Relaxed point defects in TiSc2O5 (Cmcm)

Each is one defect in a periodic cell, named by the atoms that it adds and removes. Nearby atoms may have rearranged, and its site needn't be the most stable one. Unless it was free, the lattice is the bulk crystal's, which may come from another functional.

One interstitial Ti atom (O50Sc20Ti11, charge +4), loosely relaxed in r2SCAN:
81
Lattice="0 0 -10.063 0 10.2562 0 9.6787 5.1281 0" pbc="T T T"
Sc 3.923 8.755 -9.454
Sc 9.603 13.884 -9.456
Sc 1.927 3.692 -9.428
Sc 5.821 3.661 -9.442
Sc 7.71 8.788 -9.443
O 3.864 3.04 -9.197
O 5.808 8.184 -9.203
O 9.668 8.169 -9.195
O 7.722 13.31 -9.204
O 5.794 5.6 -8.87
O 1.925 5.732 -8.932
O 7.732 10.727 -8.87
O 0.388 0.468 -8.762
O 1.924 8.622 -8.83
O 3.459 10.724 -8.761
O 1.926 2.462 -7.553
Ti 1.923 6.917 -7.552
Ti 5.747 6.89 -7.551
Ti 9.6 7.126 -7.552
O 3.877 7.48 -7.553
O 7.755 7.471 -7.552
Ti 7.783 12.018 -7.551
Ti 3.925 12.256 -7.552
O 5.775 12.607 -7.553
O 9.654 12.606 -7.552
Ti 1.924 10.169 -7.55
O 0.388 0.466 -6.343
O 1.924 8.618 -6.269
O 3.458 10.722 -6.342
O 5.794 5.599 -6.234
O 1.924 5.729 -6.174
O 7.731 10.726 -6.234
O 3.863 3.039 -5.907
O 5.808 8.183 -5.901
O 9.668 8.167 -5.908
O 7.722 13.309 -5.9
Sc 1.926 3.691 -5.676
Sc 5.82 3.659 -5.663
Sc 7.71 8.786 -5.662
Sc 3.924 8.753 -5.65
Sc 9.604 13.882 -5.648
Sc 0 1.438 -4.361
Sc 5.794 6.541 -4.371
Sc 3.852 11.696 -4.363
Sc 7.737 11.67 -4.37
O 1.925 2.076 -4.207
Sc 1.927 6.489 -4.235
O 0.029 7.206 -4.237
O 3.823 7.205 -4.237
O 7.735 7.151 -4.202
O 5.794 12.279 -4.202
O 1.926 4.585 -3.801
O 5.768 4.591 -3.813
O 7.76 9.719 -3.812
O 3.927 9.756 -3.841
O 9.6 14.883 -3.842
O 0.001 2.608 -2.521
O 3.849 2.608 -2.521
Ti 1.921 3.202 -2.52
Ti 5.804 3.255 -2.521
O 1.925 7.834 -2.521
O 5.771 7.79 -2.521
Ti 3.889 8.439 -2.521
Ti 7.721 8.383 -2.52
O 7.759 12.917 -2.52
Ti 9.635 13.567 -2.52
O 1.925 4.584 -1.24
O 5.769 4.592 -1.23
O 7.758 9.72 -1.229
O 3.926 9.756 -1.201
O 9.6 14.884 -1.2
O 1.924 2.077 -0.834
Sc 1.926 6.488 -0.81
O 0.03 7.207 -0.803
O 3.822 7.206 -0.804
O 7.734 7.152 -0.838
O 5.794 12.28 -0.839
Sc 0 1.439 -0.68
Sc 5.794 6.542 -0.67
Sc 3.851 11.696 -0.679
Sc 7.737 11.671 -0.67

One interstitial Ti atom (O50Sc20Ti11, charge +3, atomic moments summing to 0.9 μB), relaxed in r2SCAN:
81
Lattice="0 0 -10.063 0 10.2562 0 9.6787 5.1281 0" pbc="T T T"
Sc 1.927 3.697 -9.438
Sc 5.823 3.665 -9.439
Sc 3.903 8.767 -9.436
Sc 7.709 8.791 -9.438
Sc 9.626 13.897 -9.438
O 3.86 3.062 -9.176
O 5.806 8.18 -9.207
O 9.673 8.19 -9.179
O 7.724 13.307 -9.205
O 5.807 5.601 -8.869
O 1.926 5.716 -8.917
O 1.924 8.56 -8.901
O 7.722 10.727 -8.868
O 0.281 0.472 -8.802
O 3.567 10.728 -8.803
O 1.925 2.314 -7.552
Ti 1.922 6.949 -7.552
Ti 5.75 6.901 -7.552
Ti 9.587 7.097 -7.552
O 3.884 7.469 -7.552
O 7.74 7.492 -7.552
Ti 1.927 10.272 -7.552
Ti 7.785 12.028 -7.551
Ti 3.945 12.227 -7.552
O 5.79 12.619 -7.553
O 9.648 12.592 -7.552
O 0.282 0.47 -6.302
O 3.566 10.728 -6.301
O 5.807 5.6 -6.236
O 1.924 5.715 -6.188
O 1.924 8.558 -6.201
O 7.721 10.727 -6.237
O 3.859 3.062 -5.928
O 5.807 8.18 -5.897
O 9.673 8.189 -5.925
O 7.725 13.307 -5.899
Sc 1.927 3.696 -5.665
Sc 5.822 3.663 -5.666
Sc 3.903 8.767 -5.668
Sc 7.709 8.79 -5.667
Sc 9.626 13.896 -5.666
Sc 5.793 6.551 -4.376
Sc 9.675 6.555 -4.369
Sc 3.855 11.684 -4.369
Sc 7.735 11.677 -4.376
Sc 1.926 6.506 -4.268
O 1.925 2.076 -4.211
O 0.019 7.195 -4.225
O 3.83 7.196 -4.226
O 7.739 7.155 -4.205
O 5.79 12.285 -4.207
O 1.925 4.592 -3.804
O 5.77 4.597 -3.813
O 7.756 9.723 -3.813
O 3.915 9.75 -3.831
O 9.612 14.876 -3.83
O 0.003 2.622 -2.52
O 3.847 2.624 -2.521
Ti 1.92 3.207 -2.52
Ti 5.795 3.259 -2.521
O 1.925 7.823 -2.521
O 5.782 7.792 -2.521
Ti 3.881 8.428 -2.52
Ti 7.724 8.386 -2.521
O 7.745 12.918 -2.521
Ti 9.639 13.553 -2.52
O 1.924 4.592 -1.236
O 5.771 4.597 -1.229
O 7.754 9.724 -1.229
O 3.914 9.75 -1.21
O 9.612 14.877 -1.211
O 1.925 2.076 -0.83
Sc 1.926 6.506 -0.775
O 0.019 7.195 -0.814
O 3.83 7.196 -0.815
O 7.739 7.156 -0.835
O 5.79 12.285 -0.835
Sc 5.794 6.552 -0.665
Sc 9.675 6.555 -0.672
Sc 3.855 11.685 -0.672
Sc 7.735 11.677 -0.665

O in place of one Sc atom (O51Sc19Ti10, charge +1), loosely relaxed in r2SCAN:
80
Lattice="0 0 -10.063 0 10.2562 0 9.6787 5.1281 0" pbc="T T T"
Sc 7.681 8.803 -9.45
Sc 1.986 3.67 -9.428
Sc 5.806 3.678 -9.413
Sc 3.86 8.802 -9.408
Sc 9.659 13.939 -9.336
O 3.886 3.056 -9.228
O 1.914 8.182 -9.224
O 5.785 8.184 -9.218
O 9.672 8.216 -9.241
O 7.739 13.305 -9.232
O 3.868 10.752 -8.855
O 1.951 5.607 -8.833
O 5.812 5.62 -8.848
O 7.715 10.74 -8.837
O 9.668 5.606 -8.693
O 1.954 2.444 -7.587
Ti 9.662 7.2 -7.64
O 7.724 7.533 -7.571
Ti 3.857 12.083 -7.551
Ti 1.988 6.945 -7.545
Ti 5.822 6.952 -7.543
O 3.869 7.547 -7.549
Ti 7.69 12.061 -7.54
O 5.798 12.676 -7.541
O 9.67 12.679 -7.541
O 5.816 5.63 -6.235
O 1.964 5.653 -6.216
O 9.676 8.394 -6.16
O 3.833 10.747 -6.249
O 7.697 10.782 -6.211
O 0.164 0.625 -6.046
O 3.849 3.059 -5.872
O 1.941 8.205 -5.896
O 5.823 8.199 -5.879
O 7.738 13.374 -5.882
Sc 0.006 8.714 -5.794
Sc 1.898 3.68 -5.688
Sc 5.779 3.681 -5.686
Sc 3.89 8.795 -5.688
Sc 7.783 8.785 -5.624
O 0.206 0.966 -4.674
Sc 1.94 6.596 -4.362
Sc 5.825 6.586 -4.365
Sc 3.871 11.683 -4.387
Sc 7.737 11.736 -4.365
O 1.888 2.079 -4.215
O 3.858 7.18 -4.184
O 5.806 12.3 -4.188
O 9.676 12.538 -4.173
O 7.727 7.26 -4.14
O 0.35 10.085 -4.032
O 1.831 4.634 -3.815
O 5.799 4.618 -3.818
O 3.858 9.743 -3.821
O 7.887 9.801 -3.793
O 3.832 2.671 -2.562
Ti 7.82 8.387 -2.556
Ti 1.821 3.297 -2.51
Ti 5.739 3.286 -2.524
O 1.905 7.784 -2.475
O 5.777 7.818 -2.509
Ti 3.916 8.403 -2.51
O 7.754 12.938 -2.488
O 0.001 2.827 -2.336
Ti 9.671 13.368 -2.306
O 2.01 4.622 -1.209
O 5.774 4.61 -1.22
O 3.852 9.738 -1.215
O 7.619 9.745 -1.205
O 9.659 14.847 -1.239
O 5.771 12.312 -0.867
O 1.92 2.037 -0.826
O 3.878 7.18 -0.835
O 7.74 7.157 -0.842
O 9.667 12.233 -0.838
Sc 5.807 6.562 -0.659
Sc 9.668 6.566 -0.661
Sc 3.848 11.688 -0.669
Sc 1.993 6.55 -0.627
Sc 7.662 11.667 -0.649

O in place of one Sc atom (O51Sc19Ti10, charge -1), loosely relaxed in r2SCAN:
80
Lattice="0 0 -10.063 0 10.2562 0 9.6787 5.1281 0" pbc="T T T"
Sc 7.731 8.823 -9.456
Sc 1.912 3.658 -9.392
Sc 5.783 3.684 -9.414
Sc 3.866 8.801 -9.406
Sc 9.645 13.987 -9.404
O 9.659 8.229 -9.294
O 3.861 3.061 -9.221
O 1.907 8.208 -9.216
O 5.795 8.201 -9.225
O 7.722 13.349 -9.233
O 0.016 0.544 -9.01
O 5.791 5.626 -8.862
O 3.891 10.753 -8.858
O 1.894 5.62 -8.826
O 7.758 10.781 -8.847
O 1.959 2.399 -7.585
Ti 5.83 6.957 -7.553
Ti 9.625 6.958 -7.552
O 7.693 7.508 -7.596
O 3.846 7.559 -7.567
Ti 1.928 6.985 -7.549
Ti 3.836 12.071 -7.545
Ti 7.723 12.102 -7.536
O 5.775 12.708 -7.53
O 9.656 12.736 -7.545
O 9.61 5.598 -6.431
O 1.932 5.62 -6.254
O 5.76 5.621 -6.246
O 9.652 8.4 -6.211
O 3.847 10.727 -6.246
O 7.687 10.79 -6.244
O 1.929 8.173 -5.906
O 5.813 8.2 -5.9
O 7.73 13.389 -5.869
O 3.795 3.011 -5.805
Sc 1.838 3.67 -5.767
Sc 5.756 3.673 -5.689
Sc 3.874 8.772 -5.698
Sc 0.01 8.901 -5.749
Sc 7.789 8.778 -5.631
Sc 1.931 6.559 -4.394
Sc 5.841 6.603 -4.371
Sc 3.869 11.647 -4.358
Sc 7.751 11.771 -4.394
O 3.852 7.153 -4.218
O 0.013 7.334 -4.192
O 5.794 12.289 -4.195
O 7.702 7.314 -4.115
O 1.773 1.729 -3.975
O 1.913 4.537 -3.887
O 0.653 9.783 -3.864
O 5.812 4.624 -3.826
O 3.93 9.715 -3.828
O 7.876 9.85 -3.824
O 0.553 0.938 -3.588
O 3.865 2.679 -2.571
Ti 7.83 8.445 -2.582
Ti 1.872 3.35 -2.456
Ti 5.766 3.297 -2.527
O 1.951 7.705 -2.482
O 5.716 7.8 -2.502
Ti 3.896 8.386 -2.508
O 7.748 12.968 -2.524
Ti 0.047 8.336 -2.443
O 0.014 3.076 -2.315
O 9.611 14.869 -1.307
O 5.766 4.628 -1.226
O 2.084 4.653 -1.194
O 3.809 9.746 -1.221
O 7.553 9.79 -1.211
O 1.942 2.062 -0.863
O 7.727 7.193 -0.916
O 5.783 12.325 -0.857
O 9.675 12.302 -0.873
Sc 9.667 6.607 -0.761
O 3.864 7.184 -0.792
Sc 5.808 6.59 -0.668
Sc 3.859 11.701 -0.668
Sc 7.7 11.7 -0.668
Sc 1.956 6.578 -0.611

O in place of one Sc atom (O51Sc19Ti10, charge -3), loosely relaxed in r2SCAN:
80
Lattice="0 0 -10.063 0 10.2562 0 9.6787 5.1281 0" pbc="T T T"
Sc 1.944 3.681 -9.422
Sc 5.823 3.683 -9.395
Sc 3.849 8.811 -9.395
Sc 7.729 8.81 -9.422
Sc 9.675 13.933 -9.395
O 3.893 3.083 -9.233
O 1.927 8.207 -9.176
O 5.781 8.211 -9.23
O 9.677 8.191 -9.213
O 7.746 13.332 -9.179
O 9.669 5.638 -8.893
O 1.911 5.628 -8.82
O 5.783 5.638 -8.836
O 3.893 10.767 -8.836
O 7.764 10.755 -8.818
O 2.009 2.47 -7.591
O 7.666 7.593 -7.591
Ti 1.926 6.953 -7.503
Ti 5.824 6.987 -7.532
Ti 9.677 6.989 -7.537
O 3.863 7.585 -7.529
Ti 3.855 12.117 -7.532
Ti 7.753 12.082 -7.501
O 5.807 12.715 -7.529
O 9.674 12.668 -7.502
O 0.75 0.532 -6.312
O 8.937 5.657 -6.302
O 2.01 5.613 -6.225
O 5.816 5.642 -6.229
O 9.676 8.406 -6.198
O 7.666 10.741 -6.224
O 3.861 10.771 -6.231
O 3.866 3.086 -5.86
O 1.934 8.191 -5.853
O 5.81 8.214 -5.861
O 7.742 13.321 -5.852
Sc 5.807 3.685 -5.668
Sc 3.869 8.813 -5.67
Sc 1.871 3.614 -5.614
Sc 7.801 8.744 -5.61
Sc 9.678 14.037 -5.619
Sc 1.932 6.584 -4.371
Sc 7.746 11.714 -4.371
Sc 5.845 6.604 -4.345
Sc 3.833 11.73 -4.347
O 3.878 7.186 -4.192
O 5.798 12.314 -4.188
O 9.678 12.279 -4.21
O 1.97 2.156 -4.092
O 7.709 7.284 -4.091
O 5.796 4.632 -3.801
O 1.834 4.665 -3.792
O 0 9.698 -3.782
O 3.874 9.759 -3.801
O 7.84 9.795 -3.791
Ti 9.676 13.582 -2.56
O 3.941 2.677 -2.474
Ti 1.847 3.259 -2.548
Ti 5.799 3.28 -2.503
O 1.944 7.798 -2.507
O 5.733 7.804 -2.475
Ti 3.871 8.407 -2.503
Ti 7.832 8.387 -2.548
O 7.735 12.928 -2.506
O 0 2.93 -2.298
O 2.066 4.636 -1.186
O 5.828 4.632 -1.2
O 0.003 9.726 -1.179
O 3.845 9.76 -1.201
O 7.609 9.762 -1.186
O 1.946 2.034 -0.847
O 3.848 7.194 -0.802
O 7.728 7.164 -0.848
O 5.827 12.322 -0.806
O 9.676 12.265 -0.787
Sc 5.789 6.592 -0.652
Sc 9.677 6.559 -0.674
Sc 3.886 11.72 -0.65
Sc 1.921 6.556 -0.643
Sc 7.754 11.682 -0.642

O in place of one Sc atom (O51Sc19Ti10, charge -2, atomic moments summing to 0.9 μB), loosely relaxed in r2SCAN:
80
Lattice="0 0 -10.063 0 10.2562 0 9.6787 5.1281 0" pbc="T T T"
Sc 1.985 3.701 -9.451
Sc 7.686 8.829 -9.451
Sc 5.83 3.683 -9.398
Sc 3.844 8.813 -9.4
Sc 9.676 13.931 -9.374
O 3.903 3.083 -9.231
O 1.927 8.212 -9.17
O 5.77 8.21 -9.231
O 9.676 8.244 -9.23
O 7.748 13.339 -9.171
O 1.925 5.634 -8.829
O 5.789 5.64 -8.837
O 9.675 5.66 -8.81
O 3.886 10.769 -8.836
O 7.752 10.762 -8.827
O 1.985 2.495 -7.61
Ti 9.675 7.155 -7.643
O 7.686 7.62 -7.611
Ti 1.933 6.949 -7.507
Ti 5.815 6.986 -7.537
O 3.871 7.572 -7.525
Ti 3.86 12.117 -7.536
Ti 7.748 12.078 -7.506
O 5.801 12.699 -7.524
O 9.677 12.665 -7.494
O 0.672 0.522 -6.281
O 9.008 5.65 -6.278
O 2 5.616 -6.222
O 5.859 5.641 -6.236
O 9.675 8.355 -6.161
O 7.677 10.744 -6.221
O 3.816 10.769 -6.236
O 3.858 3.083 -5.864
O 5.817 8.21 -5.864
O 1.939 8.188 -5.845
O 7.737 13.317 -5.845
Sc 5.799 3.68 -5.666
Sc 3.877 8.809 -5.666
Sc 1.88 3.623 -5.615
Sc 0 8.783 -5.554
Sc 7.793 8.754 -5.615
Sc 1.951 6.568 -4.358
Sc 7.726 11.698 -4.358
Sc 5.85 6.595 -4.348
Sc 3.827 11.722 -4.348
O -0.001 7.147 -4.2
O 3.885 7.182 -4.185
O 5.791 12.311 -4.186
O 1.951 2.141 -4.116
O 7.727 7.269 -4.117
O 1.846 4.648 -3.794
O 5.785 4.626 -3.804
O 0.001 9.692 -3.777
O 3.89 9.754 -3.804
O 7.827 9.778 -3.795
Ti 7.825 8.374 -2.551
O 3.919 2.669 -2.482
Ti 1.849 3.244 -2.55
Ti 5.787 3.279 -2.504
O 1.941 7.806 -2.51
O 5.759 7.798 -2.483
Ti 3.884 8.406 -2.504
O 7.735 12.934 -2.51
Ti 9.675 13.585 -2.529
O -0.001 2.904 -2.291
O 2.063 4.643 -1.204
O 5.823 4.629 -1.202
O 3.851 9.758 -1.203
O 7.615 9.771 -1.204
O 9.677 14.866 -1.151
O 1.946 2.037 -0.833
O 3.852 7.197 -0.812
O 7.731 7.166 -0.833
O 5.823 12.324 -0.812
O 9.677 12.285 -0.777
Sc 0 1.437 -0.679
Sc 1.923 6.568 -0.651
Sc 5.79 6.585 -0.655
Sc 3.887 11.714 -0.653
Sc 7.754 11.695 -0.65

O in place of one Ti atom (O51Sc20Ti9, charge -2), loosely relaxed in r2SCAN:
80
Lattice="0 0 -10.063 0 10.2562 0 9.6787 5.1281 0" pbc="T T T"
O 0.002 3.15 -9.466
Sc 1.916 3.639 -9.374
Sc 5.83 3.709 -9.422
Sc -0.001 8.715 -9.411
Sc 3.851 8.839 -9.42
Sc 7.765 8.764 -9.374
O 3.936 3.076 -9.324
O 5.745 8.203 -9.32
O 1.933 8.17 -9.232
O 7.747 13.294 -9.233
O 1.96 5.624 -8.851
O 5.813 5.648 -8.855
O 7.722 10.749 -8.85
O 3.869 10.778 -8.854
O 9.674 5.514 -8.743
O 0.013 1.201 -7.552
O 3.848 7.617 -7.55
O 5.831 12.746 -7.55
O 2.206 2.67 -7.55
Ti 1.97 6.95 -7.549
Ti 5.806 7.033 -7.549
O 0 7.526 -7.549
O 7.48 7.79 -7.55
Ti 7.714 12.076 -7.549
Ti 3.879 12.166 -7.55
O 9.674 5.517 -6.349
O 1.959 5.623 -6.248
O 5.811 5.648 -6.245
O 7.721 10.749 -6.249
O 3.869 10.778 -6.246
O 1.933 8.171 -5.867
O 7.747 13.295 -5.867
O 3.936 3.076 -5.777
O 5.745 8.203 -5.78
Sc 1.916 3.638 -5.725
Sc 5.83 3.709 -5.678
Sc 0 8.715 -5.689
Sc 3.851 8.839 -5.679
Sc 7.764 8.764 -5.725
O 0.002 3.15 -5.634
Sc 0 1.516 -4.432
Sc 1.937 6.544 -4.372
Sc 5.785 6.591 -4.383
Sc 3.894 11.722 -4.384
Sc 7.743 11.67 -4.372
O 1.957 2.017 -4.163
O 7.72 7.144 -4.163
O 0 7.154 -4.189
O 3.84 7.171 -4.15
O 5.838 12.296 -4.149
O 9.676 14.881 -3.868
O 1.978 4.611 -3.811
O 5.828 4.628 -3.813
O 7.701 9.737 -3.811
O 3.848 9.759 -3.814
O 0 2.679 -2.517
O 3.897 2.707 -2.519
Ti 1.947 3.278 -2.518
Ti 5.818 3.285 -2.518
O 1.903 7.841 -2.518
O 5.78 7.835 -2.518
Ti 3.851 8.418 -2.518
Ti 7.721 8.404 -2.518
O 7.776 12.965 -2.518
Ti 9.672 13.596 -2.518
O 1.98 4.61 -1.225
O 5.825 4.628 -1.225
O 7.698 9.736 -1.224
O 3.849 9.759 -1.223
O 9.676 14.882 -1.166
O 1.957 2.017 -0.873
O 7.72 7.143 -0.872
O 3.84 7.171 -0.887
O 5.839 12.297 -0.888
O 0 7.153 -0.848
Sc 1.936 6.544 -0.665
Sc 5.785 6.591 -0.653
Sc 3.894 11.722 -0.653
Sc 7.744 11.67 -0.664
Sc 0 1.518 -0.607

O in place of one Ti atom (O51Sc20Ti9, charge -4), loosely relaxed in r2SCAN:
80
Lattice="0 0 -10.063 0 10.2562 0 9.6787 5.1281 0" pbc="T T T"
O 9.678 8.385 -9.511
Sc 1.907 3.643 -9.399
Sc 5.841 3.709 -9.433
Sc 3.84 8.843 -9.437
Sc 7.767 8.775 -9.414
Sc 0.007 8.871 -9.399
O 3.941 3.078 -9.343
O 5.735 8.206 -9.349
O 1.932 8.173 -9.242
O 7.755 13.313 -9.236
O 0.095 0.436 -8.984
O 1.974 5.623 -8.861
O 5.798 5.651 -8.873
O 3.889 10.783 -8.87
O 7.707 10.755 -8.87
O 2.2 2.683 -7.573
Ti 1.945 6.955 -7.56
Ti 5.806 7.052 -7.57
O 3.855 7.64 -7.571
O 7.475 7.812 -7.594
Ti 7.742 12.076 -7.56
Ti 3.875 12.182 -7.565
O 5.828 12.759 -7.571
O 0.004 7.471 -7.546
O 9.635 6.789 -6.42
O 9.58 5.359 -6.342
O 2.042 5.62 -6.274
O 5.82 5.642 -6.268
O 7.657 10.729 -6.284
O 3.856 10.773 -6.266
O 1.941 8.161 -5.873
O 7.738 13.264 -5.866
O 3.943 3.059 -5.801
O 5.749 8.183 -5.804
Sc 1.886 3.633 -5.732
Sc 5.834 3.699 -5.695
Sc 7.82 8.734 -5.746
Sc 3.856 8.83 -5.695
Sc 9.675 13.855 -5.652
O 0.013 3.668 -5.279
Sc 0.003 1.479 -4.482
Sc 1.948 6.513 -4.393
Sc 5.794 6.586 -4.402
Sc 7.734 11.627 -4.401
Sc 3.889 11.717 -4.399
O 1.957 2.013 -4.167
O -0.001 7.074 -4.201
O 7.726 7.129 -4.16
O 3.85 7.172 -4.18
O 5.833 12.292 -4.178
O 2.186 4.607 -3.81
O 5.833 4.62 -3.829
O 0.045 9.709 -3.831
O 7.501 9.718 -3.825
O 3.854 9.752 -3.828
O 3.925 2.671 -2.529
O 0.002 2.797 -2.55
Ti 1.913 3.286 -2.534
Ti 5.817 3.263 -2.535
O 1.932 7.797 -2.539
O 5.761 7.798 -2.529
Ti 3.859 8.395 -2.534
Ti 7.756 8.412 -2.538
O 7.752 12.916 -2.547
Ti 9.672 13.534 -2.526
O 7.683 9.759 -1.25
O 9.626 14.847 -1.284
O 1.995 4.624 -1.238
O 5.83 4.623 -1.244
O 3.844 9.757 -1.245
O 1.961 2.031 -0.905
O 0.005 7.116 -0.887
O 3.842 7.17 -0.887
O 7.721 7.158 -0.895
O 5.841 12.299 -0.883
Sc 1.927 6.554 -0.661
Sc 5.793 6.592 -0.674
Sc 3.889 11.724 -0.671
Sc 7.76 11.689 -0.663
Sc 0.006 1.451 -0.529

O in place of one Ti atom (O51Sc20Ti9, charge -1, atomic moments summing to 0.9 μB), loosely relaxed in r2SCAN:
80
Lattice="0 0 -10.063 0 10.2562 0 9.6787 5.1281 0" pbc="T T T"
O 0.001 3.119 -9.473
Sc 1.914 3.639 -9.372
Sc 5.819 3.701 -9.417
Sc 0 8.658 -9.435
Sc 3.86 8.83 -9.418
Sc 7.765 8.763 -9.372
O 3.918 3.069 -9.296
O 5.761 8.196 -9.293
O 1.932 8.188 -9.23
O 7.747 13.31 -9.23
O 1.953 5.626 -8.854
O 5.824 5.639 -8.855
O 7.727 10.75 -8.852
O 3.853 10.769 -8.855
O 0.001 0.439 -8.673
O 0.004 1.181 -7.55
Ti 1.977 6.946 -7.55
Ti 5.819 7.012 -7.55
O 3.847 7.603 -7.55
O 2.143 2.597 -7.549
O 0 7.536 -7.55
O 7.538 7.718 -7.549
Ti 3.86 12.144 -7.55
Ti 7.708 12.073 -7.549
O 5.831 12.73 -7.549
O 0.001 0.44 -6.426
O 1.952 5.626 -6.246
O 5.822 5.639 -6.246
O 7.725 10.749 -6.247
O 3.854 10.769 -6.245
O 1.932 8.187 -5.871
O 7.746 13.31 -5.87
O 3.918 3.069 -5.803
O 5.761 8.196 -5.806
Sc 1.914 3.64 -5.727
Sc 5.819 3.701 -5.683
Sc 0 8.658 -5.666
Sc 3.861 8.83 -5.682
Sc 7.766 8.763 -5.726
O 0.001 3.118 -5.624
Sc 1.949 6.547 -4.369
Sc 5.783 6.587 -4.385
Sc 3.894 11.719 -4.385
Sc 7.733 11.671 -4.371
Sc 0.001 1.559 -4.34
O 1.963 2.023 -4.16
O 7.715 7.146 -4.159
O 0 7.168 -4.194
O 3.844 7.179 -4.157
O 5.836 12.305 -4.157
O 9.677 14.895 -3.895
O 1.988 4.614 -3.817
O 5.824 4.628 -3.817
O 7.694 9.739 -3.818
O 3.858 9.759 -3.817
O 0.001 2.701 -2.518
O 3.901 2.719 -2.518
Ti 1.985 3.29 -2.518
Ti 5.821 3.299 -2.518
O 5.779 7.846 -2.518
O 1.895 7.853 -2.519
Ti 3.848 8.43 -2.518
Ti 7.686 8.415 -2.518
O 7.784 12.978 -2.518
Ti 9.672 13.616 -2.518
O 1.988 4.614 -1.219
O 5.822 4.629 -1.22
O 7.693 9.738 -1.218
O 3.857 9.759 -1.22
O 9.676 14.896 -1.142
O 1.964 2.023 -0.875
O 7.715 7.146 -0.877
O 3.843 7.18 -0.879
O 5.836 12.305 -0.879
O 0 7.167 -0.844
Sc 0.002 1.559 -0.696
Sc 1.949 6.547 -0.667
Sc 5.783 6.589 -0.651
Sc 3.895 11.719 -0.65
Sc 7.733 11.671 -0.665

Sc in place of one O atom (O49Sc21Ti10, charge +1), loosely relaxed in r2SCAN:
80
Lattice="0 0 -10.063 0 10.2562 0 9.6787 5.1281 0" pbc="T T T"
Sc 1.971 3.671 -9.453
Sc 5.775 3.669 -9.458
Sc 7.745 8.835 -9.469
Sc 0.06 8.773 -9.433
Sc 3.851 8.818 -9.425
O 0.004 3.022 -9.254
O 3.877 3.073 -9.257
O 1.949 8.19 -9.25
O 5.817 8.243 -9.219
O 7.766 10.864 -8.962
O 1.943 5.608 -8.88
O 5.946 5.621 -8.85
O 3.879 10.756 -8.876
O 7.765 13.741 -8.877
Ti 0.066 1.996 -7.602
O 1.989 2.431 -7.587
Sc 7.729 5.245 -7.568
Ti 1.92 6.934 -7.557
Ti 5.762 7.149 -7.559
O 0.037 7.536 -7.56
O 7.745 7.467 -7.581
O 3.825 7.612 -7.555
Ti 3.894 12.074 -7.556
Ti 7.734 12.103 -7.583
O 5.801 12.641 -7.574
O 6.01 5.607 -6.274
O 9.456 5.579 -6.33
O 7.76 10.789 -6.256
O 1.953 5.615 -6.246
O 3.858 10.747 -6.246
O 7.745 13.495 -6.003
O 0.002 3.071 -5.887
O 3.871 3.059 -5.877
O 1.946 8.181 -5.858
O 5.808 8.222 -5.891
Sc 1.96 3.676 -5.693
Sc 5.76 3.656 -5.656
Sc 0.055 8.78 -5.664
Sc 3.847 8.807 -5.688
Sc 7.75 8.836 -5.671
Sc 0.007 1.439 -4.419
Sc 1.939 6.561 -4.379
Sc 5.798 6.563 -4.393
Sc 3.877 11.686 -4.383
Sc 7.757 11.708 -4.403
O 1.939 2.035 -4.215
O 3.874 7.168 -4.2
O 7.741 7.189 -4.215
O 5.829 12.311 -4.206
O 9.673 12.319 -4.196
O 1.95 4.607 -3.833
O 5.751 4.632 -3.826
O 3.876 9.741 -3.818
O 0.058 9.775 -3.819
O 7.732 9.766 -3.828
O 9.673 7.764 -2.551
Ti 7.733 8.359 -2.567
O 3.888 2.672 -2.529
Ti 1.949 3.268 -2.538
Ti 5.799 3.29 -2.533
O 1.935 7.81 -2.51
O 5.817 7.791 -2.542
Ti 0.021 8.436 -2.512
Ti 3.873 8.403 -2.526
O 7.753 12.97 -2.548
O 7.771 9.728 -1.257
O 1.9 4.618 -1.244
O 5.804 4.632 -1.237
O 3.906 9.743 -1.233
O 0.012 9.779 -1.175
O 1.948 2.041 -0.872
O 7.733 7.214 -0.866
O 3.88 7.167 -0.847
Sc 7.751 11.635 -0.825
O 5.851 12.322 -0.836
O 9.649 12.349 -0.808
Sc -0.001 1.46 -0.712
Sc 1.943 6.562 -0.669
Sc 5.806 6.563 -0.664
Sc 3.884 11.693 -0.673
